Relaxed structures from a DFT study of these cases:
- W vacancy in WSi2 (I4/mmm)
- Si on W's site in WSi2 (I4/mmm)
- W on Si's site in WSi2 (I4/mmm)
- Si vacancy in WSi2 (I4/mmm)
- interstitial Si in WSi2 (I4/mmm)
- interstitial W in WSi2 (I4/mmm)

They can include metastable forms and reference structures, such as a clean host or a free molecule. Learned potentials proposed many of the starting structures, and made any amorphous part.

A periodic cell (Si150W76), relaxed in r2SCAN:
226
Lattice="-16.0581 0 0 0 16.0581 0 8.029 8.029 -11.7061" pbc="T T T"
W 4.804 8.05 -11.694
W -1.592 8.051 -11.7
W 1.603 11.248 -11.705
W -4.81 11.264 -11.703
W -1.598 11.251 -11.701
W 4.792 11.268 -11.698
W 8.017 11.309 -11.704
W -4.813 14.452 -11.701
W -1.601 14.452 -11.701
W 1.601 14.452 -11.704
W 4.804 14.452 -11.703
W 8.021 14.452 -11.698
W -4.81 17.64 -11.703
W 4.792 17.637 -11.698
W 8.017 17.596 -11.704
W -1.598 17.653 -11.701
W 1.603 17.657 -11.705
W -1.592 20.853 -11.7
W 4.804 20.855 -11.694
W 7.938 8.293 -11.597
W 7.938 20.612 -11.597
Si -6.493 22.481 -10.493
Si -3.217 9.65 -10.417
Si -6.423 9.681 -10.388
Si 0.014 9.652 -10.411
Si 3.199 9.651 -10.41
Si 6.36 9.711 -10.361
Si -6.424 12.861 -10.406
Si -3.206 12.855 -10.407
Si 0.002 12.85 -10.41
Si 3.2 12.856 -10.408
Si 6.409 12.863 -10.403
Si -6.424 16.044 -10.406
Si -3.206 16.05 -10.407
Si 3.2 16.049 -10.408
Si 6.409 16.042 -10.403
Si 0.002 16.054 -10.41
Si -6.423 19.223 -10.388
Si 6.36 19.194 -10.361
Si -3.217 19.255 -10.417
Si 0.014 19.253 -10.411
Si 3.199 19.253 -10.41
Si -3.228 22.481 -10.425
Si 0.011 22.481 -10.415
Si 3.216 22.481 -10.416
Si 6.449 22.481 -10.4
Si -4.845 8.039 -9.112
Si -1.612 8.031 -9.099
Si 1.605 8.027 -9.096
Si 4.815 8.031 -9.087
Si -8.053 8.068 -9.089
Si -1.609 11.241 -9.091
Si 1.602 11.244 -9.09
Si -8.034 11.262 -9.075
Si -4.815 11.257 -9.085
Si 4.8 11.261 -9.081
Si -8.031 14.452 -9.082
Si -4.811 14.452 -9.082
Si -1.604 14.452 -9.085
Si 1.602 14.452 -9.087
Si 4.808 14.452 -9.083
Si -8.034 17.642 -9.075
Si -4.815 17.648 -9.085
Si 4.8 17.644 -9.081
Si -1.609 17.663 -9.091
Si 1.602 17.66 -9.09
Si -8.053 20.836 -9.089
Si -4.845 20.866 -9.112
Si -1.612 20.873 -9.099
Si 1.605 20.877 -9.096
Si 4.815 20.874 -9.087
W -9.639 6.423 -7.797
W -6.444 6.423 -7.847
W -3.234 6.423 -7.833
W -0.01 6.423 -7.816
W 3.21 6.423 -7.807
W -3.22 9.631 -7.815
W -0.009 9.627 -7.812
W 3.207 9.63 -7.807
W -9.65 9.655 -7.784
W -6.416 9.653 -7.793
W -3.202 12.849 -7.791
W -0.005 12.842 -7.8
W 3.211 12.842 -7.799
W -9.641 12.855 -7.791
W -6.417 12.854 -7.793
W -9.641 16.05 -7.791
W -6.417 16.05 -7.793
W -3.202 16.055 -7.791
W -0.005 16.063 -7.8
W 3.211 16.063 -7.799
W -9.65 19.25 -7.784
W -6.416 19.252 -7.793
W -3.22 19.273 -7.815
W -0.009 19.278 -7.812
W 3.207 19.274 -7.807
Si -11.234 4.825 -6.52
Si -8.028 4.814 -6.525
Si -4.834 4.822 -6.533
Si -1.623 4.828 -6.531
Si 1.601 4.827 -6.526
Si -11.234 8.022 -6.52
Si -8.028 8.032 -6.525
Si -4.834 8.025 -6.533
Si -1.623 8.019 -6.531
Si 1.601 8.019 -6.526
Si -11.238 11.233 -6.516
Si -8.028 11.249 -6.509
Si -4.814 11.246 -6.509
Si -1.612 11.229 -6.52
Si 1.603 11.219 -6.53
Si -11.24 14.452 -6.506
Si -8.023 14.452 -6.505
Si -4.809 14.452 -6.503
Si -1.604 14.452 -6.494
Si 1.605 14.452 -6.533
Si -11.238 17.671 -6.516
Si -8.028 17.656 -6.509
Si -4.814 17.659 -6.509
Si -1.612 17.675 -6.52
Si 1.603 17.686 -6.53
Si -9.625 6.423 -5.199
Si -6.428 6.423 -5.21
Si -3.229 6.423 -5.208
Si -0.013 6.423 -5.202
Si 3.214 6.423 -5.198
Si -9.609 9.611 -5.203
Si -6.419 9.635 -5.195
Si -3.233 9.613 -5.206
Si -0.027 9.588 -5.217
Si 3.224 9.59 -5.217
Si -6.415 12.848 -5.184
Si -3.192 12.848 -5.177
Si 0.021 12.833 -5.208
Si 3.217 12.837 -5.216
Si -9.635 12.851 -5.188
Si -9.635 16.054 -5.188
Si -6.415 16.057 -5.184
Si -3.192 16.057 -5.177
Si 0.021 16.072 -5.208
Si 3.217 16.068 -5.216
Si -9.609 19.294 -5.203
Si -6.419 19.269 -5.195
Si -3.233 19.291 -5.206
Si -0.027 19.317 -5.217
Si 3.224 19.314 -5.217
W 1.668 14.452 -4
W -11.233 4.827 -3.904
W -8.023 4.823 -3.905
W -4.828 4.825 -3.913
W -1.624 4.832 -3.914
W 1.603 4.836 -3.91
W -11.233 8.02 -3.904
W -8.023 8.023 -3.905
W -4.828 8.021 -3.913
W -1.624 8.015 -3.914
W 1.603 8.01 -3.91
W 1.591 11.147 -3.945
W -11.206 11.195 -3.927
W -8.021 11.234 -3.901
W -4.813 11.235 -3.901
W -1.621 11.199 -3.91
W -11.231 14.452 -3.858
W -8.018 14.452 -3.895
W -4.794 14.452 -3.894
W -11.206 17.71 -3.927
W -8.021 17.67 -3.901
W -4.813 17.669 -3.901
W -1.621 17.705 -3.91
W 1.591 17.757 -3.945
W -1.539 14.452 -3.844
Si -12.846 12.434 -2.691
Si -0.009 12.599 -2.692
Si -0.009 16.305 -2.692
Si -12.846 16.47 -2.691
Si -9.617 3.235 -2.615
Si -6.421 3.219 -2.616
Si -3.23 3.238 -2.617
Si -12.84 3.282 -2.616
Si -0.016 3.276 -2.614
Si -12.841 6.423 -2.614
Si -9.624 6.423 -2.614
Si -6.426 6.423 -2.617
Si -3.229 6.423 -2.618
Si -0.01 6.423 -2.615
Si -12.84 9.565 -2.616
Si -9.617 9.611 -2.615
Si -6.421 9.628 -2.616
Si -3.23 9.608 -2.617
Si -0.016 9.57 -2.614
Si -9.603 12.808 -2.632
Si -6.41 12.84 -2.613
Si -3.204 12.831 -2.606
Si -9.603 16.096 -2.632
Si -6.41 16.064 -2.613
Si -3.204 16.074 -2.606
Si -13.099 14.452 -1.882
W 0.651 14.452 -1.364
Si -8.012 1.619 -1.288
Si -4.818 1.615 -1.286
Si -14.48 1.698 -1.263
Si -11.194 1.655 -1.273
Si -1.654 1.69 -1.278
Si -14.459 4.842 -1.284
Si -11.228 4.833 -1.285
Si -8.024 4.824 -1.288
Si -4.83 4.828 -1.291
Si -1.622 4.839 -1.286
Si -14.459 8.004 -1.284
Si -11.228 8.014 -1.285
Si -8.024 8.023 -1.288
Si -4.83 8.018 -1.291
Si -1.622 8.007 -1.286
Si -14.48 11.149 -1.263
Si -11.194 11.192 -1.273
Si -8.012 11.227 -1.288
Si -4.818 11.231 -1.286
Si -1.654 11.157 -1.278
Si -10.933 14.452 -1.263
Si -7.993 14.452 -1.29
Si -4.816 14.452 -1.279
Si -1.744 14.452 -1.221
W -12.859 0.04 -0.042
W -6.423 0.005 0
W -12.859 12.806 -0.042
W -6.423 12.841 0

A periodic cell (Si151W75), relaxed in r2SCAN:
226
Lattice="-16.0581 0 0 0 16.0581 0 8.029 8.029 -11.7061" pbc="T T T"
W -8.01 20.879 -11.673
W -4.814 20.88 -11.702
W 1.602 20.88 -11.702
W 4.798 20.879 -11.673
Si 6.423 18.813 -10.459
Si 6.423 22.946 -10.459
Si -6.399 9.669 -10.418
Si -3.202 9.651 -10.42
Si -0.01 9.651 -10.42
Si 3.188 9.669 -10.418
Si 6.423 9.702 -10.418
Si -6.413 12.85 -10.417
Si -3.204 12.851 -10.418
Si -0.007 12.851 -10.418
Si 3.201 12.85 -10.417
Si 6.423 12.85 -10.417
Si -6.399 16.032 -10.418
Si 3.188 16.032 -10.418
Si 6.423 15.999 -10.418
Si -3.202 16.05 -10.42
Si -0.01 16.05 -10.42
Si -6.368 19.21 -10.444
Si 3.156 19.21 -10.444
Si -3.199 19.263 -10.422
Si -0.013 19.263 -10.422
Si -6.368 22.549 -10.444
Si -3.199 22.496 -10.422
Si -0.013 22.496 -10.422
Si 3.156 22.549 -10.444
Si 6.423 20.88 -9.754
Si -1.606 8.043 -9.092
Si -7.965 8.089 -9.065
Si -4.787 8.057 -9.091
Si 1.576 8.057 -9.091
Si 4.754 8.089 -9.065
Si -8.019 11.258 -9.087
Si -4.805 11.254 -9.089
Si -1.606 11.252 -9.091
Si 1.594 11.254 -9.089
Si 4.807 11.258 -9.087
Si -8.019 14.443 -9.087
Si -4.805 14.447 -9.089
Si -1.606 14.449 -9.091
Si 1.594 14.447 -9.089
Si 4.807 14.443 -9.087
Si -7.965 17.612 -9.065
Si -4.787 17.644 -9.091
Si 1.576 17.644 -9.091
Si 4.754 17.612 -9.065
Si -1.606 17.658 -9.092
Si -7.569 20.879 -9.05
Si -4.754 20.88 -9.091
Si -1.606 20.88 -9.092
Si 1.543 20.88 -9.091
Si 4.357 20.879 -9.05
W -9.635 6.447 -7.836
W -3.207 6.434 -7.802
W -0.005 6.434 -7.802
W -6.381 6.467 -7.783
W 3.17 6.467 -7.783
W -9.635 9.643 -7.807
W -3.204 9.648 -7.799
W -0.007 9.648 -7.799
W -6.409 9.651 -7.797
W 3.197 9.651 -7.797
W -9.635 12.851 -7.803
W -6.417 12.85 -7.8
W -3.207 12.851 -7.797
W -0.005 12.851 -7.797
W 3.206 12.85 -7.8
W -6.409 16.05 -7.797
W 3.197 16.05 -7.797
W -9.635 16.058 -7.807
W -3.204 16.053 -7.799
W -0.007 16.053 -7.799
W -6.381 19.233 -7.783
W 3.17 19.233 -7.783
W -9.635 19.254 -7.836
W -3.207 19.267 -7.802
W -0.005 19.267 -7.802
Si -11.25 4.821 -6.517
Si -8.02 4.821 -6.517
Si -4.789 4.821 -6.5
Si -1.606 4.821 -6.514
Si 1.578 4.821 -6.5
Si -11.246 8.045 -6.509
Si -8.024 8.045 -6.509
Si -1.606 8.042 -6.51
Si -4.787 8.062 -6.499
Si 1.575 8.062 -6.499
Si -11.244 11.25 -6.512
Si -8.026 11.25 -6.512
Si -4.809 11.253 -6.506
Si -1.606 11.25 -6.505
Si 1.597 11.253 -6.506
Si -4.809 14.448 -6.506
Si 1.597 14.448 -6.506
Si -11.244 14.451 -6.512
Si -8.026 14.451 -6.512
Si -1.606 14.451 -6.505
Si -4.787 17.639 -6.499
Si 1.575 17.639 -6.499
Si -11.246 17.656 -6.509
Si -8.024 17.656 -6.509
Si -1.606 17.658 -6.51
Si -9.635 6.434 -5.197
Si -6.414 6.434 -5.186
Si -3.206 6.429 -5.187
Si -0.005 6.429 -5.187
Si 3.202 6.434 -5.186
Si -9.635 9.646 -5.19
Si -6.421 9.644 -5.186
Si -3.206 9.647 -5.183
Si -0.006 9.647 -5.183
Si 3.21 9.644 -5.186
Si -9.635 12.85 -5.189
Si -6.422 12.85 -5.186
Si -3.21 12.85 -5.181
Si -0.002 12.85 -5.181
Si 3.211 12.85 -5.186
Si -9.635 16.055 -5.19
Si -6.421 16.057 -5.186
Si -3.206 16.054 -5.183
Si -0.006 16.054 -5.183
Si 3.21 16.057 -5.186
Si -9.635 19.266 -5.197
Si -6.414 19.267 -5.186
Si -3.206 19.272 -5.187
Si -0.005 19.272 -5.187
Si 3.202 19.267 -5.186
W -11.239 4.821 -3.922
W -8.031 4.821 -3.922
W -4.818 4.821 -3.904
W -1.606 4.821 -3.901
W 1.606 4.821 -3.904
W -11.239 8.032 -3.909
W -8.031 8.032 -3.909
W -4.817 8.033 -3.901
W -1.606 8.034 -3.899
W 1.605 8.033 -3.901
W -11.241 11.245 -3.901
W -8.029 11.245 -3.901
W -4.816 11.247 -3.893
W -1.606 11.247 -3.881
W 1.605 11.247 -3.893
W -11.241 14.456 -3.901
W -8.029 14.456 -3.901
W -4.816 14.454 -3.893
W -1.606 14.454 -3.881
W 1.605 14.454 -3.893
W -11.239 17.669 -3.909
W -8.031 17.669 -3.909
W -4.817 17.668 -3.901
W -1.606 17.667 -3.899
W 1.605 17.668 -3.901
Si -12.838 3.221 -2.62
Si -9.635 3.218 -2.622
Si -6.431 3.221 -2.62
Si -3.214 3.221 -2.616
Si 0.002 3.221 -2.616
Si -12.838 6.422 -2.62
Si -9.635 6.425 -2.622
Si -6.431 6.422 -2.62
Si -3.214 6.422 -2.616
Si 0.002 6.422 -2.616
Si -12.841 9.637 -2.616
Si -9.635 9.638 -2.616
Si -6.428 9.637 -2.616
Si -3.218 9.629 -2.617
Si 0.007 9.629 -2.617
Si -12.839 12.85 -2.613
Si -9.635 12.85 -2.614
Si -6.431 12.85 -2.613
Si -3.219 12.85 -2.606
Si 0.007 12.85 -2.606
Si -12.841 16.064 -2.616
Si -9.635 16.063 -2.616
Si -6.428 16.064 -2.616
Si -3.218 16.071 -2.617
Si 0.007 16.071 -2.617
Si -14.424 1.641 -1.304
Si -11.232 1.618 -1.297
Si -8.038 1.618 -1.297
Si -4.846 1.641 -1.304
Si -1.606 1.638 -1.303
Si -14.443 4.821 -1.293
Si -11.235 4.821 -1.298
Si -8.035 4.821 -1.298
Si -4.827 4.821 -1.293
Si -1.606 4.821 -1.289
Si -14.424 8.002 -1.304
Si -11.232 8.025 -1.297
Si -8.038 8.025 -1.297
Si -4.846 8.002 -1.304
Si -1.606 8.005 -1.303
Si -14.44 11.239 -1.294
Si -11.235 11.241 -1.291
Si -8.034 11.241 -1.291
Si -4.829 11.239 -1.294
Si -1.606 11.235 -1.286
Si -14.44 14.461 -1.294
Si -11.235 14.46 -1.291
Si -8.034 14.46 -1.291
Si -4.829 14.461 -1.294
Si -1.606 14.466 -1.286
W -16.018 0.046 -0.02
W -12.834 0.019 -0.005
W -9.635 0.01 -0.002
W -6.436 0.019 -0.005
W -3.252 0.046 -0.02
W -16.052 3.221 -0.001
W -12.837 3.223 -0.004
W -9.635 3.22 -0.006
W -6.433 3.223 -0.004
W -3.218 3.221 -0.001
W -16.052 6.422 -0.001
W -12.837 6.42 -0.004
W -9.635 6.423 -0.006
W -6.433 6.42 -0.004
W -3.218 6.422 -0.001
W -16.018 9.597 -0.02
W -12.834 9.624 -0.005
W -9.635 9.633 -0.002
W -6.436 9.624 -0.005
W -3.252 9.597 -0.02
W -9.635 12.85 0

A periodic cell (Si151W75), relaxed in r2SCAN:
226
Lattice="-16.0581 0 0 0 16.0581 0 8.029 8.029 -11.7061" pbc="T T T"
W -1.601 8.035 -11.705
W 1.601 8.035 -11.705
W -4.776 8.069 -11.686
W 4.776 8.069 -11.686
W -4.803 11.253 -11.7
W -1.599 11.25 -11.702
W 1.599 11.25 -11.702
W 4.803 11.253 -11.7
W -4.812 14.452 -11.703
W -1.601 14.452 -11.7
W 1.601 14.452 -11.7
W 4.812 14.452 -11.703
W -4.803 17.651 -11.7
W -1.599 17.654 -11.702
W 1.599 17.654 -11.702
W 4.803 17.651 -11.7
W -4.776 20.835 -11.686
W 4.776 20.835 -11.686
W -1.601 20.869 -11.705
W 1.601 20.869 -11.705
Si -6.418 9.647 -10.411
Si 0 9.644 -10.413
Si 6.418 9.647 -10.411
Si -3.181 9.663 -10.402
Si 3.181 9.663 -10.402
Si -6.42 12.852 -10.414
Si -3.203 12.855 -10.408
Si 0 12.852 -10.408
Si 3.203 12.855 -10.408
Si 6.42 12.852 -10.414
Si -3.203 16.05 -10.408
Si 3.203 16.05 -10.408
Si -6.42 16.053 -10.414
Si 0 16.052 -10.408
Si 6.42 16.053 -10.414
Si -3.181 19.241 -10.402
Si 3.181 19.241 -10.402
Si -6.418 19.258 -10.411
Si 0 19.26 -10.413
Si 6.418 19.258 -10.411
Si -6.414 22.481 -10.42
Si -3.184 22.481 -10.403
Si 0 22.481 -10.416
Si 3.184 22.481 -10.403
Si 6.414 22.481 -10.42
Si -8.029 8.036 -9.1
Si -4.808 8.036 -9.088
Si -1.601 8.031 -9.089
Si 1.601 8.031 -9.089
Si 4.808 8.036 -9.088
Si -8.029 11.248 -9.093
Si -4.815 11.246 -9.089
Si -1.6 11.249 -9.086
Si 1.6 11.249 -9.086
Si 4.815 11.246 -9.089
Si -8.029 14.452 -9.092
Si -4.817 14.452 -9.089
Si -1.604 14.452 -9.084
Si 1.604 14.452 -9.084
Si 4.817 14.452 -9.089
Si -8.029 17.656 -9.093
Si -4.815 17.659 -9.089
Si -1.6 17.656 -9.086
Si 1.6 17.656 -9.086
Si 4.815 17.659 -9.089
Si -8.029 20.868 -9.1
Si -4.808 20.869 -9.088
Si -1.601 20.873 -9.089
Si 1.601 20.873 -9.089
Si 4.808 20.869 -9.088
W -9.633 6.423 -7.825
W -6.425 6.423 -7.825
W -3.212 6.423 -7.807
W 0 6.423 -7.804
W 3.212 6.423 -7.807
W -9.633 9.634 -7.812
W -6.425 9.634 -7.812
W -3.211 9.635 -7.804
W 0 9.635 -7.802
W 3.211 9.635 -7.804
W -9.635 12.846 -7.804
W -6.423 12.846 -7.804
W -3.21 12.848 -7.796
W 0 12.848 -7.783
W 3.21 12.848 -7.796
W -9.635 16.058 -7.804
W -6.423 16.058 -7.804
W -3.21 16.056 -7.796
W 0 16.056 -7.783
W 3.21 16.056 -7.796
W -9.633 19.271 -7.812
W -6.425 19.271 -7.812
W -3.211 19.27 -7.804
W 0 19.269 -7.802
W 3.211 19.27 -7.804
Si -11.233 4.823 -6.523
Si -8.029 4.819 -6.524
Si -4.825 4.823 -6.523
Si -1.608 4.823 -6.519
Si 1.608 4.823 -6.519
Si -11.233 8.023 -6.523
Si -8.029 8.027 -6.524
Si -4.825 8.023 -6.523
Si -1.608 8.024 -6.519
Si 1.608 8.024 -6.519
Si -11.236 11.239 -6.519
Si -8.029 11.24 -6.519
Si -4.823 11.239 -6.519
Si -1.612 11.231 -6.52
Si 1.612 11.231 -6.52
Si -11.233 14.452 -6.515
Si -8.029 14.452 -6.516
Si -4.825 14.452 -6.515
Si -1.613 14.452 -6.509
Si 1.613 14.452 -6.509
Si -11.236 17.666 -6.519
Si -8.029 17.665 -6.519
Si -4.823 17.666 -6.519
Si -1.612 17.673 -6.52
Si 1.612 17.673 -6.52
Si -9.629 6.423 -5.2
Si -6.429 6.423 -5.2
Si -3.221 6.423 -5.195
Si 0 6.423 -5.192
Si 3.221 6.423 -5.195
Si -9.626 9.627 -5.2
Si -6.432 9.627 -5.2
Si -3.24 9.604 -5.206
Si 0 9.607 -5.206
Si 3.24 9.604 -5.206
Si -9.63 12.843 -5.194
Si -6.429 12.843 -5.194
Si -3.223 12.841 -5.197
Si 0 12.837 -5.189
Si 3.223 12.841 -5.197
Si -9.63 16.061 -5.194
Si -6.429 16.061 -5.194
Si -3.223 16.063 -5.197
Si 0 16.068 -5.189
Si 3.223 16.063 -5.197
Si -9.626 19.278 -5.2
Si -6.432 19.278 -5.2
Si -3.24 19.301 -5.206
Si 0 19.298 -5.206
Si 3.24 19.301 -5.206
W -11.231 4.825 -3.906
W -8.029 4.822 -3.908
W -4.827 4.825 -3.906
W -1.612 4.822 -3.903
W 1.612 4.822 -3.903
W -11.231 8.022 -3.906
W -8.029 8.024 -3.908
W -4.827 8.022 -3.906
W -1.612 8.024 -3.903
W 1.612 8.024 -3.903
W -11.228 11.226 -3.908
W -8.029 11.235 -3.905
W -4.83 11.226 -3.908
W -1.646 11.199 -3.923
W 1.646 11.199 -3.923
W -11.237 14.452 -3.899
W -8.029 14.452 -3.902
W -4.821 14.452 -3.899
W -1.625 14.452 -3.869
W 1.625 14.452 -3.869
W -11.228 17.678 -3.908
W -8.029 17.67 -3.905
W -4.83 17.678 -3.908
W -1.646 17.706 -3.923
W 1.646 17.706 -3.923
Si 0 12.386 -2.655
Si 0 16.518 -2.655
Si -12.823 3.242 -2.615
Si -9.625 3.224 -2.616
Si -6.433 3.224 -2.616
Si -3.235 3.242 -2.615
Si 0 3.275 -2.615
Si -12.836 6.423 -2.614
Si -9.627 6.423 -2.614
Si -6.431 6.423 -2.614
Si -3.222 6.423 -2.614
Si 0 6.423 -2.614
Si -12.823 9.605 -2.615
Si -9.625 9.623 -2.616
Si -6.433 9.623 -2.616
Si -3.235 9.605 -2.615
Si 0 9.572 -2.615
Si -12.791 12.783 -2.64
Si -9.622 12.836 -2.618
Si -6.436 12.836 -2.618
Si -3.267 12.783 -2.64
Si -12.791 16.122 -2.64
Si -9.622 16.069 -2.618
Si -6.436 16.069 -2.618
Si -3.267 16.122 -2.64
Si 0 14.452 -1.951
Si -11.211 1.63 -1.288
Si -8.029 1.616 -1.288
Si -4.848 1.63 -1.288
Si -14.388 1.661 -1.262
Si -1.67 1.661 -1.262
Si -14.442 4.831 -1.284
Si -11.229 4.827 -1.286
Si -8.029 4.825 -1.288
Si -4.83 4.827 -1.286
Si -1.616 4.831 -1.284
Si -14.442 8.016 -1.284
Si -11.229 8.019 -1.286
Si -8.029 8.022 -1.288
Si -4.83 8.019 -1.286
Si -1.616 8.016 -1.284
Si -14.388 11.185 -1.262
Si -11.211 11.217 -1.288
Si -8.029 11.23 -1.288
Si -4.848 11.217 -1.288
Si -1.67 11.185 -1.262
Si -11.178 14.452 -1.287
Si -8.029 14.452 -1.288
Si -4.88 14.452 -1.287
Si -13.992 14.452 -1.247
Si -2.066 14.452 -1.247
W 0 3.215 -0.003
W 0 6.423 0
W 0 9.631 -0.003
W 0 12.827 -0.033
W 0 16.077 -0.033

A periodic cell (Si150W74), relaxed in r2SCAN:
224
Lattice="-16.0581 0 0 0 16.0581 0 8.029 8.029 -11.7061" pbc="T T T"
Si -6.468 9.59 -10.453
Si 6.468 9.59 -10.453
Si -6.468 22.526 -10.453
Si 6.468 22.526 -10.453
Si -3.219 9.644 -10.413
Si 0 9.635 -10.418
Si 3.219 9.644 -10.413
Si -6.414 12.839 -10.413
Si -3.215 12.843 -10.419
Si 0 12.845 -10.418
Si 3.215 12.843 -10.419
Si 6.414 12.839 -10.413
Si -6.424 16.058 -10.418
Si -3.213 16.058 -10.418
Si 0 16.058 -10.417
Si 3.213 16.058 -10.418
Si 6.424 16.058 -10.418
Si -6.414 19.277 -10.413
Si -3.215 19.273 -10.419
Si 0 19.271 -10.418
Si 3.215 19.273 -10.419
Si 6.414 19.277 -10.413
Si -3.219 22.473 -10.413
Si 0 22.482 -10.418
Si 3.219 22.473 -10.413
Si -8.029 8.029 -9.1
Si -4.816 8.029 -9.096
Si -1.609 8.029 -9.093
Si 1.609 8.029 -9.093
Si 4.816 8.029 -9.096
Si -8.029 11.242 -9.096
Si -4.835 11.223 -9.102
Si -1.607 11.241 -9.094
Si 1.607 11.241 -9.094
Si 4.835 11.223 -9.102
Si -8.029 14.449 -9.093
Si -4.818 14.451 -9.094
Si -1.607 14.451 -9.094
Si 1.607 14.451 -9.094
Si 4.818 14.451 -9.094
Si -8.029 17.667 -9.093
Si -4.818 17.665 -9.094
Si -1.607 17.665 -9.094
Si 1.607 17.665 -9.094
Si 4.818 17.665 -9.094
Si -8.029 20.874 -9.096
Si -4.835 20.893 -9.102
Si -1.607 20.876 -9.094
Si 1.607 20.876 -9.094
Si 4.835 20.893 -9.102
W -9.631 6.427 -7.81
W -6.427 6.427 -7.81
W -3.213 6.423 -7.801
W 0 6.424 -7.805
W 3.213 6.423 -7.801
W -9.631 9.631 -7.81
W -6.427 9.631 -7.81
W -3.213 9.636 -7.801
W 0 9.634 -7.805
W 3.213 9.636 -7.801
W -9.636 12.846 -7.801
W -6.423 12.846 -7.801
W -3.214 12.844 -7.807
W 0 12.847 -7.804
W 3.214 12.844 -7.807
W -9.634 16.058 -7.805
W -6.424 16.058 -7.805
W -3.211 16.058 -7.804
W 0 16.058 -7.799
W 3.211 16.058 -7.804
W -9.636 19.271 -7.801
W -6.423 19.271 -7.801
W -3.214 19.272 -7.807
W 0 19.269 -7.804
W 3.214 19.272 -7.807
Si -11.24 4.818 -6.516
Si -8.029 4.814 -6.513
Si -4.818 4.818 -6.516
Si -1.607 4.817 -6.516
Si 1.607 4.817 -6.516
Si -11.244 8.029 -6.513
Si -8.029 8.029 -6.522
Si -4.814 8.029 -6.513
Si -1.606 8.029 -6.514
Si 1.606 8.029 -6.514
Si -11.24 11.24 -6.516
Si -8.029 11.244 -6.513
Si -4.818 11.24 -6.516
Si -1.607 11.241 -6.516
Si 1.607 11.241 -6.516
Si -11.241 14.451 -6.516
Si -8.029 14.452 -6.514
Si -4.817 14.451 -6.516
Si -1.608 14.451 -6.515
Si 1.608 14.451 -6.515
Si -11.241 17.665 -6.516
Si -8.029 17.664 -6.514
Si -4.817 17.665 -6.516
Si -1.608 17.666 -6.515
Si 1.608 17.666 -6.515
Si -9.637 6.422 -5.191
Si -6.422 6.422 -5.191
Si -3.212 6.422 -5.19
Si 0 6.423 -5.192
Si 3.212 6.422 -5.19
Si -9.637 9.637 -5.191
Si -6.422 9.637 -5.191
Si -3.212 9.636 -5.19
Si 0 9.635 -5.192
Si 3.212 9.636 -5.19
Si -9.636 12.846 -5.19
Si -6.422 12.846 -5.19
Si -3.211 12.847 -5.19
Si 0 12.843 -5.193
Si 3.211 12.847 -5.19
Si -9.635 16.058 -5.192
Si -6.423 16.058 -5.192
Si -3.215 16.058 -5.193
Si 0 16.058 -5.184
Si 3.215 16.058 -5.193
Si -9.636 19.27 -5.19
Si -6.422 19.27 -5.19
Si -3.211 19.269 -5.19
Si 0 19.273 -5.193
Si 3.211 19.269 -5.19
W -11.243 4.815 -3.9
W -8.029 4.818 -3.902
W -4.815 4.815 -3.9
W -1.607 4.816 -3.905
W 1.607 4.816 -3.905
W -11.24 8.029 -3.902
W -8.029 8.029 -3.907
W -4.818 8.029 -3.902
W -1.605 8.029 -3.901
W 1.605 8.029 -3.901
W -11.243 11.243 -3.9
W -8.029 11.24 -3.902
W -4.815 11.243 -3.9
W -1.607 11.242 -3.905
W 1.607 11.242 -3.905
W -11.242 14.452 -3.905
W -8.029 14.453 -3.901
W -4.817 14.452 -3.905
W -1.602 14.456 -3.897
W 1.602 14.456 -3.897
W -11.242 17.665 -3.905
W -8.029 17.663 -3.901
W -4.817 17.665 -3.905
W -1.602 17.66 -3.897
W 1.602 17.66 -3.897
Si -12.864 3.194 -2.604
Si -9.636 3.211 -2.612
Si -6.422 3.211 -2.612
Si -3.194 3.194 -2.604
Si 0 3.213 -2.61
Si -12.847 6.422 -2.612
Si -9.636 6.422 -2.612
Si -6.422 6.422 -2.612
Si -3.211 6.422 -2.612
Si 0 6.42 -2.613
Si -12.847 9.636 -2.612
Si -9.636 9.636 -2.612
Si -6.422 9.636 -2.612
Si -3.211 9.636 -2.612
Si 0 9.638 -2.613
Si -9.636 12.847 -2.612
Si -6.422 12.847 -2.612
Si 0 12.845 -2.61
Si -12.864 12.864 -2.604
Si -3.194 12.864 -2.604
Si -12.845 16.058 -2.61
Si -9.638 16.058 -2.613
Si -6.42 16.058 -2.613
Si -3.213 16.058 -2.61
Si 0 16.058 -2.606
Si -14.497 1.561 -1.253
Si -11.248 1.615 -1.293
Si -8.029 1.606 -1.288
Si -4.81 1.615 -1.293
Si -1.561 1.561 -1.253
Si -14.444 4.81 -1.293
Si -11.244 4.814 -1.287
Si -8.029 4.816 -1.288
Si -4.814 4.814 -1.287
Si -1.615 4.81 -1.293
Si -14.453 8.029 -1.288
Si -11.242 8.029 -1.288
Si -8.029 8.029 -1.289
Si -4.816 8.029 -1.288
Si -1.606 8.029 -1.288
Si -14.444 11.248 -1.293
Si -11.244 11.244 -1.287
Si -8.029 11.242 -1.288
Si -4.814 11.244 -1.287
Si -1.615 11.248 -1.293
Si -11.248 14.444 -1.293
Si -4.81 14.444 -1.293
Si -14.497 14.497 -1.253
Si -8.029 14.453 -1.288
Si -1.561 14.497 -1.253
W -12.855 0 0
W -9.652 0 0
W -6.406 0 0
W -3.203 0 0
W -12.841 3.218 0
W -9.632 3.21 0
W -6.426 3.21 0
W -3.218 3.218 0
W 0 3.203 0
W -12.848 6.426 0
W -9.635 6.423 0
W -6.423 6.423 0
W -3.21 6.426 0
W 0 6.406 0
W -12.848 9.632 0
W -9.635 9.635 0
W -6.423 9.635 0
W -3.21 9.632 0
W 0 9.652 0
W -12.841 12.841 0
W -9.632 12.848 0
W -6.426 12.848 0
W -3.218 12.841 0
W 0 12.855 0
